Relaxed point defects in Tl4Sn5S12 (P-1)

Each is one defect in a periodic cell, named by the atoms that it adds and removes. Nearby atoms may have rearranged, and its site needn't be the most stable one. Unless it was free, the lattice is the bulk crystal's, which may come from another functional.

One S vacancy (S47Sn20Tl16, charge +2), relaxed in r2SCAN+rVV10:
83
Lattice="-3.7258 -8.8781 -0.0158 -10.971 8.8796 -0.0128 0.0303 4.7343 -16.3965" pbc="T T T"
S -11.94 6.257 -16.296
S -4.627 -2.669 -16.176
S -4.659 6.292 -16.178
S -8.183 6.274 -16.085
Sn -6.474 -1.089 -15.506
Sn -2.804 -1.059 -15.5
Sn -10.093 7.812 -15.538
Sn -6.421 7.924 -15.332
S -11.928 9.53 -14.98
S -8.243 0.687 -14.871
S -4.664 0.661 -14.942
S -8.325 9.606 -14.836
Tl -11.926 4.249 -14.076
Tl -0.831 3.947 -13.976
Tl -8.084 3.976 -14.027
Tl -4.527 4.259 -14.034
S -6.347 -2.217 -13.175
S -9.958 6.773 -13.181
S -2.902 -1.992 -13.078
S -6.508 7.061 -12.877
Sn -11.863 7.595 -11.991
Tl -4.179 1.062 -11.937
S -11.756 9.994 -11.905
Sn -8.14 -1.346 -11.833
Tl -8.657 9.764 -11.638
S -7.311 0.908 -11.529
S -9.899 3.759 -11.226
S -13.696 3.703 -11.076
S -6.31 3.789 -10.976
S -2.509 3.812 -10.967
Tl -7.904 6.217 -10.055
Tl -4.375 -2.689 -10.046
Sn -8.491 2.265 -9.906
Sn -11.818 4.394 -9.829
S -11.717 6.819 -9.709
Sn -0.999 2.186 -9.609
Sn -4.439 4.326 -9.62
S -8.087 -2.117 -9.532
S -10.276 0.667 -9.195
S -3.037 0.791 -9.063
S -10.139 9.735 -8.558
S -8.09 3.573 -7.912
S -4.517 -4.97 -7.85
S -11.549 3.913 -7.515
S -4.321 3.793 -7.278
Sn -13.588 2.624 -6.873
S -2.783 -2.093 -6.786
Sn -10.226 0.287 -6.826
S -6.611 6.711 -6.769
Sn -2.877 0.347 -6.736
Sn -6.355 2.579 -6.511
Tl -10.341 7.471 -6.344
Tl -6.808 -1.851 -6.22
S -5.062 0.631 -5.692
S -8.27 0.847 -5.58
S -12.088 0.979 -5.474
S -1.109 1.083 -5.357
Tl -5.938 -5.073 -4.782
Tl -10.043 3.62 -4.695
S -2.796 -5.25 -4.564
Sn -2.788 -2.838 -4.492
S -6.781 3.644 -4.378
Sn -6.52 6.046 -4.439
S -8.244 -2.104 -3.362
S -4.752 -2.045 -3.36
S -11.824 6.839 -3.338
S -8.366 6.948 -3.215
Tl -13.881 0.861 -2.468
Tl -10.103 0.475 -2.399
Tl -2.869 0.51 -2.421
Tl -6.515 0.903 -2.36
S -6.495 -4.785 -1.525
S -2.835 -4.748 -1.498
S -10.054 4.143 -1.53
S -6.464 4.167 -1.361
Sn -4.657 -3.033 -0.956
Sn -11.94 5.835 -0.969
Sn -8.312 -3.055 -0.927
Sn -8.268 5.907 -0.847
S -6.488 -1.435 -0.324
S -10.137 7.469 -0.257
S -2.815 -1.47 -0.193
S -10.101 -1.427 -0.138

One S vacancy (S47Sn20Tl16, charge -2), relaxed in r2SCAN+rVV10:
83
Lattice="-3.7258 -8.8781 -0.0158 -10.971 8.8796 -0.0128 0.0303 4.7343 -16.3965" pbc="T T T"
S -4.571 6.214 -16.268
S -11.936 6.233 -16.248
S -4.561 -2.665 -16.127
S -8.215 6.166 -16.127
Sn -6.439 -1.101 -15.558
Sn -2.771 -1.024 -15.451
Sn -10.056 7.759 -15.516
Sn -6.388 7.766 -15.428
S -11.844 9.53 -15.022
S -8.257 0.609 -14.945
S -4.637 0.681 -14.898
S -8.247 9.493 -14.839
Tl -0.785 3.842 -14.074
Tl -4.48 4.243 -14.007
Tl -11.9 4.319 -13.994
Tl -8.161 3.895 -13.949
S -6.344 -2.101 -13.192
S -9.974 6.733 -13.139
S -6.483 6.73 -13.068
S -2.846 -1.943 -13.027
Sn -8.255 -1.394 -11.891
S -8.258 1.021 -11.858
Sn -11.819 7.694 -11.935
S -11.541 10.069 -11.939
Tl -5.038 0.688 -11.661
Tl -8.449 9.988 -11.506
S -2.261 4.141 -11.136
S -6.208 3.527 -10.953
S -13.586 3.899 -10.994
S -9.835 3.817 -10.906
Tl -4.358 -2.528 -9.914
Tl -7.705 6.028 -9.81
S -8.186 -2.284 -9.679
Sn -0.896 2.464 -9.729
Sn -4.211 3.989 -9.684
Sn -8.31 2.099 -9.587
Sn -11.741 4.502 -9.598
S -11.753 6.969 -9.618
S -3.154 1.492 -9.261
S -10.333 0.757 -8.948
S -6.465 0.758 -8.556
S -10.109 9.954 -8.628
S -4.584 -4.757 -7.845
S -8.17 3.754 -7.758
S -11.84 4.148 -7.254
S -4.474 4.172 -7.297
Sn -2.967 -0.102 -7.142
Sn -6.221 2.488 -6.756
Sn -13.886 2.619 -6.704
S -6.567 6.802 -6.688
Sn -10.249 0.361 -6.603
Tl -6.677 -1.425 -6.351
Tl -10.246 7.58 -6.297
S -1.107 0.931 -5.683
S -4.726 0.881 -5.501
S -12.17 1.047 -5.352
S -8.332 0.964 -5.344
Sn -2.888 -2.767 -4.897
Tl -2.592 3.428 -4.918
Tl -9.733 3.804 -4.819
S -3.146 -5.234 -4.464
S -6.549 3.586 -4.488
Sn -6.427 5.978 -4.421
S -11.88 6.679 -3.408
S -8.186 -2.108 -3.316
S -4.669 -1.988 -3.221
S -8.339 6.819 -3.241
Tl -2.734 0.267 -2.608
Tl -13.976 0.849 -2.585
Tl -6.38 0.657 -2.545
Tl -10.14 0.48 -2.4
S -6.435 -4.795 -1.542
S -10.01 4.037 -1.542
S -2.818 -4.802 -1.446
S -6.434 4.092 -1.42
Sn -11.894 5.782 -1.074
Sn -8.283 -3.098 -0.939
Sn -4.615 -3.02 -0.938
Sn -8.243 5.814 -0.852
S -10.082 7.403 -0.301
S -6.495 -1.472 -0.212
S -2.717 -1.5 -0.178
S -10.107 -1.51 -0.141

One S vacancy (S47Sn20Tl16, charge -1, atomic moments summing to 0.7 μB), loosely relaxed in r2SCAN+rVV10:
83
Lattice="-3.7258 -8.8781 -0.0158 -10.971 8.8796 -0.0128 0.0303 4.7343 -16.3965" pbc="T T T"
S -4.586 6.215 -16.254
S -11.936 6.238 -16.249
S -4.578 -2.689 -16.134
S -8.226 6.181 -16.134
Sn -6.437 -1.111 -15.558
Sn -2.786 -1.037 -15.46
Sn -10.069 7.773 -15.515
Sn -6.408 7.784 -15.45
S -8.26 0.603 -14.974
S -11.873 9.523 -14.985
S -4.657 0.659 -14.896
S -8.256 9.513 -14.857
Tl -0.828 3.843 -14.021
Tl -8.202 3.894 -13.994
Tl -4.553 4.229 -14.018
Tl -11.914 4.304 -13.995
S -6.35 -2.122 -13.165
S -9.985 6.738 -13.138
S -6.513 6.8 -13.064
S -2.869 -1.978 -13.046
Sn -8.265 -1.298 -11.967
S -8.162 1.1 -11.895
Sn -11.856 7.657 -11.932
S -11.551 10.03 -11.87
Tl -4.948 0.896 -11.565
Tl -8.47 9.909 -11.553
S -2.51 3.775 -11.066
S -6.333 3.672 -10.999
S -13.65 3.788 -11.008
S -9.879 3.786 -10.957
Tl -4.442 -2.72 -10.174
Tl -7.987 6.084 -9.953
S -8.184 -2.066 -9.682
Sn -4.431 4.364 -9.746
Sn -11.799 4.473 -9.673
Sn -8.341 2.124 -9.598
Sn -0.97 2.224 -9.582
S -11.778 6.917 -9.628
S -10.341 0.769 -8.976
S -2.983 0.911 -9.042
S -6.455 0.8 -8.625
S -10.047 9.869 -8.526
S -4.561 -4.853 -7.866
S -8.16 3.786 -7.782
S -4.335 4.007 -7.398
S -11.796 4.201 -7.31
Sn -2.766 -0.053 -6.77
Sn -6.209 2.488 -6.817
Sn -13.748 2.669 -6.728
S -6.622 6.758 -6.734
Sn -10.197 0.31 -6.641
Tl -6.598 -1.399 -6.35
Tl -10.161 7.592 -6.182
S -4.717 0.865 -5.49
S -0.994 1.095 -5.457
S -8.266 0.921 -5.41
S -12.049 1.104 -5.337
Tl -6.102 -5.145 -4.89
Tl -9.736 3.726 -4.872
Sn -2.814 -2.68 -4.803
S -3.007 -5.145 -4.496
S -6.492 3.553 -4.533
Sn -6.434 5.947 -4.458
S -8.189 -2.125 -3.369
S -4.683 -1.998 -3.254
S -11.853 6.799 -3.347
S -8.337 6.816 -3.272
Tl -2.781 0.387 -2.486
Tl -6.423 0.692 -2.543
Tl -13.932 0.824 -2.547
Tl -10.118 0.47 -2.413
S -6.442 -4.812 -1.566
S -10.047 4.071 -1.538
S -6.456 4.09 -1.451
S -2.82 -4.788 -1.45
Sn -8.296 -3.107 -0.987
Sn -11.916 5.804 -1.029
Sn -4.63 -3.036 -0.941
Sn -8.26 5.825 -0.873
S -6.508 -1.479 -0.268
S -10.094 7.416 -0.274
S -10.109 -1.517 -0.167
S -2.76 -1.503 -0.15

One Tl vacancy (S48Sn20Tl15, charge -1), relaxed in r2SCAN+rVV10:
83
Lattice="-3.7258 -8.8781 -0.0158 -10.971 8.8796 -0.0128 0.0303 4.7343 -16.3965" pbc="T T T"
S -11.903 6.227 -16.266
S -4.568 6.235 -16.259
S -4.578 -2.676 -16.155
S -8.187 6.196 -16.142
Sn -6.419 -1.112 -15.529
Sn -2.757 -1.081 -15.492
Sn -10.057 7.754 -15.519
Sn -6.379 7.812 -15.443
S -8.228 0.634 -14.986
S -11.862 9.5 -14.984
S -4.618 0.65 -14.894
S -8.247 9.52 -14.884
Tl -8.167 3.892 -14.021
Tl -0.777 3.884 -14.044
Tl -11.876 4.257 -14.047
Tl -4.511 4.253 -14.018
S -6.329 -2.127 -13.143
S -2.861 -2.069 -13.088
S -9.937 6.758 -13.127
S -6.487 6.814 -13.058
Sn -11.87 7.577 -11.959
Sn -8.239 -1.298 -11.95
S -8.088 1.093 -11.902
S -11.704 9.97 -11.907
Tl -4.955 0.918 -11.609
Tl -8.578 9.792 -11.591
S -13.663 3.693 -11.038
S -6.321 3.695 -11.016
S -9.852 3.775 -11.041
S -2.511 3.764 -11.042
Tl -4.381 -2.763 -10.062
Tl -8.01 6.122 -10.028
S -8.161 -2.067 -9.664
Sn -11.786 4.379 -9.746
Sn -4.432 4.365 -9.732
S -11.79 6.823 -9.666
Sn -8.342 2.165 -9.631
Sn -0.989 2.156 -9.623
S -10.335 0.779 -9.042
S -2.996 0.778 -9.043
S -6.48 0.848 -8.592
S -10.098 9.733 -8.585
S -4.562 -4.994 -7.874
S -8.18 3.876 -7.847
S -11.674 3.944 -7.408
S -4.323 3.934 -7.392
S -2.915 -2.097 -6.762
Sn -13.681 2.568 -6.81
Sn -6.324 2.552 -6.795
S -6.492 6.793 -6.757
Sn -2.876 0.346 -6.698
Sn -10.245 0.362 -6.693
Tl -6.653 -1.396 -6.381
Tl -10.26 7.51 -6.294
S -12.162 0.97 -5.389
S -8.345 1.039 -5.426
S -4.805 0.952 -5.395
S -1 1.036 -5.42
Tl -6.082 -5.075 -4.835
Tl -9.712 3.827 -4.815
S -2.983 -5.258 -4.529
Sn -2.801 -2.869 -4.472
S -6.575 3.632 -4.532
Sn -6.427 6.026 -4.466
S -8.164 -2.098 -3.378
S -11.792 6.786 -3.388
S -4.699 -2 -3.276
S -8.347 6.852 -3.297
Tl -10.386 0.537 -2.454
Tl -2.494 0.527 -2.408
Tl -6.5 0.808 -2.439
S -6.404 -4.784 -1.546
S -2.792 -4.765 -1.47
S -10.026 4.078 -1.537
S -6.435 4.103 -1.447
Sn -8.277 -3.083 -1.004
Sn -11.891 5.809 -0.995
Sn -4.583 -3.027 -0.912
Sn -8.244 5.858 -0.904
S -6.461 -1.472 -0.283
S -10.093 7.427 -0.317
S -10.086 -1.491 -0.198
S -2.729 -1.477 -0.157

One Sn vacancy (S48Sn19Tl16, charge -4), loosely relaxed in r2SCAN+rVV10:
83
Lattice="-3.7258 -8.8781 -0.0158 -10.971 8.8796 -0.0128 0.0303 4.7343 -16.3965" pbc="T T T"
S -11.917 6.18 -16.289
S -4.61 6.188 -16.287
S -4.568 -2.72 -16.227
S -8.191 6.171 -16.136
Sn -6.429 -1.182 -15.585
Sn -2.767 -1.114 -15.479
Sn -10.059 7.738 -15.52
Sn -6.4 7.78 -15.41
S -8.217 0.577 -14.998
S -11.888 9.481 -14.98
S -4.649 0.598 -14.93
S -8.258 9.495 -14.848
Tl -4.609 4.17 -14.04
Tl -11.945 4.34 -13.856
Tl -8.234 3.729 -13.573
Tl -0.81 3.833 -13.521
S -6.333 -2.265 -13.253
S -10.004 6.672 -13.197
S -2.827 -2.025 -13.107
S -6.454 6.781 -13.041
Sn -8.162 -1.363 -11.974
S -7.934 0.995 -11.9
Sn -11.83 7.61 -11.868
S -11.557 9.967 -11.908
Tl -4.763 0.853 -11.404
Tl -12.108 1.601 -11.247
S -2.812 3.426 -11.144
S -9.842 3.696 -11.066
S -13.955 3.884 -11.007
S -6.45 3.832 -10.933
Tl -8.622 6.061 -10.063
Tl -3.872 -2.589 -9.812
S -11.789 6.547 -9.803
S -7.919 -2.092 -9.687
Sn -8.376 2.257 -9.696
Sn -0.849 2.404 -9.714
Sn -4.489 4.373 -9.726
S -10.195 0.627 -9.043
S -2.778 0.84 -8.951
S -6.434 0.942 -8.669
S -10.023 9.988 -8.504
S -4.587 -4.848 -7.804
S -8.263 3.817 -7.739
S -11.526 4.288 -7.473
S -4.371 3.962 -7.382
Sn -13.399 2.979 -6.967
Tl -10.65 7.26 -7.045
Sn -6.376 2.551 -6.781
S -2.828 -1.989 -6.718
Sn -10.212 0.341 -6.681
S -6.637 6.773 -6.74
Tl -6.602 -1.39 -6.601
Sn -2.859 0.473 -6.622
S -8.225 0.874 -5.461
S -4.891 0.894 -5.414
S -11.998 1.214 -5.378
S -1.111 1.101 -5.197
Tl -10.047 3.754 -5.055
Tl -6.064 -5.009 -4.95
S -3.02 -5.22 -4.59
Sn -2.774 -2.841 -4.46
S -6.49 3.607 -4.492
Sn -6.484 5.988 -4.472
S -8.228 -2.1 -3.356
S -4.716 -2.026 -3.311
S -11.772 6.763 -3.333
S -8.328 6.88 -3.218
Tl -13.828 0.747 -2.562
Tl -2.844 0.495 -2.476
Tl -10.117 0.441 -2.431
Tl -6.55 0.843 -2.431
S -6.431 -4.828 -1.589
S -2.795 -4.808 -1.486
S -10.033 4.072 -1.507
S -6.457 4.087 -1.428
Sn -8.303 -3.102 -0.982
Sn -4.613 -3.071 -0.94
Sn -11.906 5.786 -0.94
Sn -8.24 5.843 -0.841
S -6.468 -1.513 -0.319
S -2.78 -1.535 -0.175
S -10.098 7.399 -0.242
S -10.091 -1.522 -0.116

One Sn vacancy (S48Sn19Tl16, charge -3, atomic moments summing to 0.7 μB), loosely relaxed in r2SCAN+rVV10:
83
Lattice="-3.7258 -8.8781 -0.0158 -10.971 8.8796 -0.0128 0.0303 4.7343 -16.3965" pbc="T T T"
S -11.916 6.18 -16.292
S -4.613 6.189 -16.29
S -4.568 -2.724 -16.201
S -8.202 6.172 -16.126
Sn -6.441 -1.178 -15.57
Sn -2.764 -1.122 -15.462
Sn -10.062 7.737 -15.506
Sn -6.404 7.786 -15.412
S -8.232 0.586 -15.002
S -11.889 9.474 -14.975
S -4.635 0.589 -14.914
S -8.272 9.496 -14.847
Tl -4.653 4.179 -14.029
Tl -11.957 4.254 -13.935
Tl -8.254 3.778 -13.582
Tl -0.861 3.804 -13.541
S -6.346 -2.247 -13.23
S -10.001 6.597 -13.176
S -2.84 -2.103 -13.078
S -6.469 6.812 -13.033
Sn -8.179 -1.323 -11.962
S -7.882 1.035 -11.908
S -11.562 9.821 -11.852
Sn -11.83 7.444 -11.809
Tl -4.754 0.723 -11.444
Tl -12.112 1.571 -11.29
S -2.857 3.367 -11.137
S -9.863 3.75 -11.076
S -13.982 3.828 -11.028
S -6.524 3.95 -10.886
Tl -8.524 6.09 -9.985
Tl -4.043 -2.657 -9.866
S -7.898 -2.092 -9.692
Sn -8.386 2.291 -9.724
Sn -0.878 2.341 -9.733
Sn -4.506 4.368 -9.711
S -11.931 6.643 -9.561
S -10.174 0.636 -9.07
S -2.806 0.821 -8.951
S -6.435 0.986 -8.679
S -10.03 9.93 -8.517
S -4.613 -4.884 -7.821
S -11.538 4.296 -7.842
S -8.331 3.814 -7.711
S -4.397 3.99 -7.355
Sn -13.387 3.002 -7.066
Sn -6.392 2.562 -6.782
S -2.778 -2.038 -6.731
Sn -10.128 0.369 -6.715
S -6.668 6.809 -6.74
Tl -10.403 7.553 -6.691
Tl -6.56 -1.37 -6.56
Sn -2.829 0.416 -6.618
S -11.914 1.356 -5.485
S -8.189 0.875 -5.426
S -4.832 0.946 -5.406
S -1.024 1.04 -5.249
Tl -6.016 -5.067 -4.956
Tl -9.988 3.899 -5.044
S -2.912 -5.204 -4.66
Sn -2.776 -2.825 -4.457
S -6.621 3.629 -4.506
Sn -6.464 6.009 -4.481
S -8.211 -2.101 -3.364
S -4.724 -2.035 -3.314
S -11.781 6.787 -3.324
S -8.333 6.879 -3.243
Tl -13.813 0.779 -2.51
Tl -10.102 0.439 -2.434
Tl -2.811 0.48 -2.446
Tl -6.531 0.831 -2.418
S -6.441 -4.84 -1.58
S -2.806 -4.81 -1.498
S -10.053 4.059 -1.534
S -6.457 4.079 -1.436
Sn -8.305 -3.107 -0.981
Sn -4.625 -3.083 -0.932
Sn -11.915 5.775 -0.944
Sn -8.255 5.821 -0.857
S -6.472 -1.512 -0.322
S -10.102 7.393 -0.258
S -2.79 -1.544 -0.174
S -10.111 -1.529 -0.147

One interstitial S atom (S49Sn20Tl16, charge -2), loosely relaxed in r2SCAN+rVV10:
85
Lattice="-3.7258 -8.8781 -0.0158 -10.971 8.8796 -0.0128 0.0303 4.7343 -16.3965" pbc="T T T"
S -11.934 6.21 -16.301
S -4.709 6.237 -16.344
S -4.436 -2.841 -16.202
S -8.194 6.187 -16.15
Sn -10.067 7.747 -15.583
Sn -6.459 -1.238 -15.508
Sn -2.791 -1.127 -15.472
Sn -6.429 7.859 -15.43
S -8.43 0.72 -14.956
S -11.857 9.462 -15.01
S -8.327 9.523 -14.909
S -4.489 0.728 -14.743
Tl -12.079 4.24 -14.065
Tl -0.996 3.604 -13.975
Tl -8.383 3.805 -14.043
Tl -5.014 4.385 -13.936
S -3.452 1.922 -13.416
S -10.005 6.662 -13.226
S -6.473 -2.408 -13.026
S -2.862 -2.018 -13.024
S -6.637 7.029 -12.964
Sn -11.82 7.596 -11.967
Sn -8.271 -1.334 -11.928
S -8.072 1.064 -11.879
S -11.367 9.941 -11.85
Tl -8.294 9.83 -11.687
Tl -5.027 0.45 -11.403
S -6.252 3.607 -10.968
S -13.597 3.736 -11.007
S -9.797 3.79 -11.023
S -2.374 3.819 -10.958
Tl -4.332 -2.757 -10.049
Tl -7.93 6.115 -10.017
Sn -4.368 4.342 -9.712
Sn -11.718 4.401 -9.718
S -11.69 6.842 -9.668
S -8.237 -2.091 -9.624
Sn -8.256 2.174 -9.627
Sn -0.875 2.208 -9.617
S -10.287 0.823 -9.02
S -2.905 0.838 -9.042
S -6.466 0.823 -8.484
S -10.028 9.771 -8.522
S -4.506 -4.96 -7.829
S -8.141 3.89 -7.836
S -4.275 3.936 -7.364
S -11.629 3.992 -7.374
S -2.844 -2.018 -6.788
Sn -13.642 2.618 -6.778
Sn -6.288 2.585 -6.769
S -6.49 6.826 -6.774
Sn -10.199 0.398 -6.682
Sn -2.838 0.435 -6.689
Tl -10.25 7.542 -6.356
Tl -6.644 -1.383 -6.325
S -12.116 0.997 -5.366
S -4.772 0.974 -5.366
S -8.332 1.061 -5.368
S -0.977 1.098 -5.364
Tl -6.059 -4.891 -4.777
Tl -9.696 3.879 -4.814
S -2.912 -5.179 -4.517
Sn -2.776 -2.784 -4.505
S -6.546 3.659 -4.522
Sn -6.406 6.052 -4.494
S -8.19 -2.063 -3.358
S -11.762 6.801 -3.393
S -4.692 -1.949 -3.322
S -8.346 6.846 -3.337
Tl -10.157 0.514 -2.485
Tl -2.776 0.635 -2.387
Tl -13.874 0.833 -2.39
Tl -6.538 0.857 -2.374
S -6.388 -4.726 -1.703
S -10.064 4.036 -1.636
S -2.831 -4.765 -1.481
S -6.476 4.101 -1.479
Sn -8.281 -3.133 -0.967
Sn -4.62 -3.006 -0.963
Sn -11.903 5.765 -1.024
Sn -8.258 5.821 -0.951
S -10.129 -1.482 -0.276
S -6.489 -1.488 -0.287
S -2.723 -1.478 -0.269
S -10.083 7.38 -0.345

One interstitial Tl atom (S48Sn20Tl17, charge +1), relaxed in r2SCAN+rVV10:
85
Lattice="-3.7258 -8.8781 -0.0158 -10.971 8.8796 -0.0128 0.0303 4.7343 -16.3965" pbc="T T T"
S -4.69 6.255 -16.38
S -4.647 -2.676 -16.206
S -12.035 6.212 -16.245
S -8.265 6.167 -16.185
Sn -6.553 -1.132 -15.611
Sn -10.125 7.717 -15.561
Sn -2.853 -1.052 -15.475
Sn -6.493 7.822 -15.49
S -8.34 0.624 -15.026
S -11.924 9.496 -14.977
S -4.803 0.612 -14.937
S -8.353 9.503 -14.907
Tl -4.781 4.399 -14.178
Tl -11.845 4.166 -14.083
Tl -8.201 3.785 -14.026
Tl -0.632 4.308 -13.945
S -6.442 -2.215 -13.264
S -10.013 6.641 -13.222
S -6.598 6.847 -13.091
S -2.948 -1.807 -12.979
Tl -2.858 1.964 -13.045
Sn -8.308 -1.361 -12
S -8.108 1.033 -11.91
Sn -11.804 7.564 -11.937
S -11.362 9.932 -11.807
Tl -8.241 9.911 -11.68
Tl -5.191 0.582 -11.263
S -6.159 3.53 -11.054
S -9.803 3.722 -11.05
S -13.597 3.759 -10.957
S -2.254 3.992 -10.882
Tl -7.901 6.082 -10.028
Tl -4.157 -2.626 -9.693
S -8.225 -2.088 -9.706
Sn -4.351 4.341 -9.741
Sn -11.675 4.371 -9.686
Sn -8.313 2.104 -9.622
Sn -0.805 2.269 -9.568
S -11.69 6.817 -9.646
S -2.853 0.873 -9.055
S -10.325 0.776 -9.025
S -6.476 0.767 -8.547
S -10.002 9.783 -8.503
S -8.107 3.848 -7.888
S -4.467 -4.951 -7.743
S -4.265 3.92 -7.397
S -11.571 3.985 -7.343
S -2.762 -2.043 -6.762
Sn -6.263 2.545 -6.808
S -6.522 6.776 -6.786
Sn -10.189 0.336 -6.687
Sn -2.803 0.412 -6.702
Sn -13.571 2.604 -6.738
Tl -6.638 -1.459 -6.348
Tl -10.244 7.501 -6.348
S -4.773 0.919 -5.423
S -8.284 1.001 -5.43
S -0.958 1.08 -5.361
S -12.069 0.983 -5.338
Tl -6.039 -5.037 -4.84
Tl -9.687 3.757 -4.788
S -2.854 -5.211 -4.471
Sn -2.794 -2.818 -4.476
S -6.519 3.619 -4.545
Sn -6.474 6.011 -4.501
S -8.258 -2.043 -3.372
S -4.754 -2.021 -3.321
S -8.41 6.818 -3.319
S -11.844 6.867 -3.307
Tl -10.194 0.482 -2.467
Tl -2.841 0.472 -2.46
Tl -13.883 0.82 -2.503
Tl -6.584 0.848 -2.538
S -6.515 -4.799 -1.608
S -2.882 -4.762 -1.45
S -10.16 4.078 -1.546
S -6.543 4.105 -1.489
Sn -8.379 -3.086 -1.035
Sn -11.989 5.83 -0.965
Sn -4.704 -3.037 -0.943
Sn -8.338 5.835 -0.932
S -6.564 -1.467 -0.351
S -10.16 7.425 -0.291
S -10.195 -1.5 -0.201
S -2.852 -1.508 -0.12

One interstitial Tl atom (S48Sn20Tl17, charge +2, atomic moments summing to 0.7 μB), relaxed in r2SCAN+rVV10:
85
Lattice="-3.7258 -8.8781 -0.0158 -10.971 8.8796 -0.0128 0.0303 4.7343 -16.3965" pbc="T T T"
S -11.974 6.197 -16.322
S -4.607 6.205 -16.281
S -4.601 -2.698 -16.213
S -8.221 6.168 -16.159
Sn -6.463 -1.137 -15.583
Sn -10.096 7.745 -15.634
Sn -2.798 -1.076 -15.518
Sn -6.413 7.793 -15.468
S -8.26 0.599 -14.989
S -11.885 9.473 -15.038
S -4.655 0.628 -14.941
S -8.308 9.47 -14.889
Tl -8.137 3.764 -14.051
Tl -0.815 3.861 -14.083
Tl -11.947 4.108 -14.134
Tl -4.531 4.14 -14.056
S -10.098 6.551 -13.303
S -6.333 -2.215 -13.242
S -2.95 -2.095 -13.114
S -6.487 6.723 -13.076
Sn -11.933 7.451 -12.004
S -11.559 9.802 -11.967
Sn -8.213 -1.487 -11.927
Tl -4.869 0.462 -11.886
S -7.968 0.906 -11.939
Tl -8.425 9.792 -11.687
S -2.283 3.738 -11.185
S -13.525 3.575 -11.094
S -9.751 3.709 -11.115
S -6.144 3.496 -10.967
Tl -8.637 6.445 -10.842
Tl -4.399 -2.735 -10.032
S -7.797 -2.444 -9.753
Sn -8.123 2.111 -9.759
Sn -0.772 2.19 -9.788
Sn -4.13 3.66 -9.663
Sn -11.674 4.213 -9.733
S -11.737 6.676 -9.699
S -10.147 0.674 -9.165
S -3.076 1.135 -9.114
Tl -6.584 5.841 -8.712
S -10.125 9.674 -8.564
S -6.442 0.83 -8.444
S -4.541 -4.976 -7.99
S -8.297 3.824 -7.885
S -11.62 3.636 -7.381
S -4.598 4.136 -7.349
S -2.957 -1.945 -6.873
Sn -3.022 0.504 -6.752
Sn -10.415 1.063 -6.83
Sn -13.883 2.502 -6.745
Sn -6.498 2.524 -6.644
S -10.052 -1.559 -6.544
Tl -10.399 7.489 -6.464
Tl -6.832 -1.374 -6.376
S -1.103 1.104 -5.455
S -12.335 0.922 -5.401
S -8.519 1.346 -5.374
S -4.845 1.065 -5.297
Tl -6.222 -4.894 -4.788
Tl -9.781 4.309 -4.665
S -3.053 -5.107 -4.58
Sn -2.875 -2.724 -4.567
S -6.668 3.838 -4.51
Sn -6.43 6.206 -4.405
S -11.846 6.827 -3.425
S -8.169 -2.002 -3.285
S -4.767 -1.944 -3.31
S -8.376 6.951 -3.222
Tl -13.919 0.869 -2.495
Tl -2.824 0.545 -2.428
Tl -10.189 0.57 -2.422
Tl -6.559 0.86 -2.426
S -6.447 -4.787 -1.587
S -10.051 4.087 -1.612
S -2.842 -4.778 -1.515
S -6.458 4.109 -1.454
Sn -8.302 -3.083 -0.966
Sn -4.634 -3.026 -0.971
Sn -11.943 5.788 -1.044
Sn -8.247 5.846 -0.894
S -6.475 -1.468 -0.279
S -10.135 7.394 -0.324
S -10.119 -1.492 -0.153
S -2.765 -1.503 -0.213

One interstitial Sn atom (S48Sn21Tl16, charge +4), loosely relaxed in r2SCAN+rVV10:
85
Lattice="-3.7258 -8.8781 -0.0158 -10.971 8.8796 -0.0128 0.0303 4.7343 -16.3965" pbc="T T T"
S -11.883 6.223 -16.209
S -8.195 6.201 -16.222
S -4.561 6.232 -16.227
S -4.529 -2.659 -16.069
Sn -10.027 7.818 -15.737
Sn -6.384 7.848 -15.658
Sn -6.407 -1.096 -15.524
Sn -2.714 -1.03 -15.405
S -8.254 0.627 -15.032
S -11.769 9.499 -14.955
S -4.612 0.677 -14.869
S -8.213 9.487 -14.938
Tl -8.192 3.712 -14.474
Tl -0.797 3.892 -13.96
Tl -4.458 4.127 -14.012
Tl -11.939 4.211 -13.99
S -6.336 -2.118 -13.116
S -9.944 6.738 -13.088
S -6.447 6.718 -13.132
S -2.803 -2.012 -12.99
Sn -8.237 -1.329 -11.907
S -8.195 1.055 -11.95
S -11.668 10.016 -11.872
Tl -4.825 0.569 -11.763
Sn -8.2 5.394 -11.816
Sn -11.854 7.634 -11.801
Tl -8.619 9.935 -11.581
S -6.397 3.644 -11.141
S -9.939 3.694 -11.094
S -2.58 3.73 -11.057
S -13.652 3.807 -11.015
Tl -4.46 -2.788 -9.951
Sn -8.32 2.003 -9.651
Sn -4.472 4.305 -9.746
Sn -11.844 4.482 -9.656
S -8.357 -2.124 -9.635
Sn -1.042 2.136 -9.568
S -11.531 6.882 -9.539
S -10.404 0.761 -9.056
S -3.02 0.745 -9.048
Tl -7.677 6.46 -9.049
S -6.441 0.812 -8.634
S -10.1 9.766 -8.563
S -8.218 3.813 -7.953
S -4.619 -4.997 -7.85
S -11.663 3.892 -7.37
S -4.418 3.949 -7.406
Sn -6.361 2.499 -6.806
Sn -13.733 2.584 -6.774
S -2.922 -2.099 -6.748
Sn -2.904 0.341 -6.699
Sn -10.284 0.516 -6.675
S -6.357 6.921 -6.72
Tl -6.575 -1.465 -6.376
Tl -10.366 7.524 -6.293
S -8.333 1.069 -5.457
S -4.821 0.974 -5.386
S -1.016 1.037 -5.417
S -12.196 0.986 -5.347
Tl -6.149 -5.067 -4.855
Tl -9.831 3.958 -4.798
S -6.741 3.649 -4.598
S -3.025 -5.227 -4.498
Sn -2.828 -2.843 -4.455
Sn -6.459 6.003 -4.453
S -8.149 -2.12 -3.463
S -11.814 6.819 -3.359
S -8.325 6.933 -3.272
S -4.715 -1.975 -3.226
Tl -6.481 0.835 -2.57
Tl -10.149 0.562 -2.531
Tl -2.775 0.508 -2.448
Tl -13.883 0.922 -2.439
S -10.023 4.135 -1.635
S -6.434 4.12 -1.58
S -6.352 -4.812 -1.55
S -2.752 -4.767 -1.42
Sn -8.235 -3.129 -1.117
Sn -11.892 5.853 -0.987
Sn -4.561 -3.038 -0.895
Sn -8.228 5.881 -0.933
S -10.017 -1.49 -0.267
S -6.493 -1.465 -0.314
S -10.061 7.434 -0.267
S -2.723 -1.469 -0.136
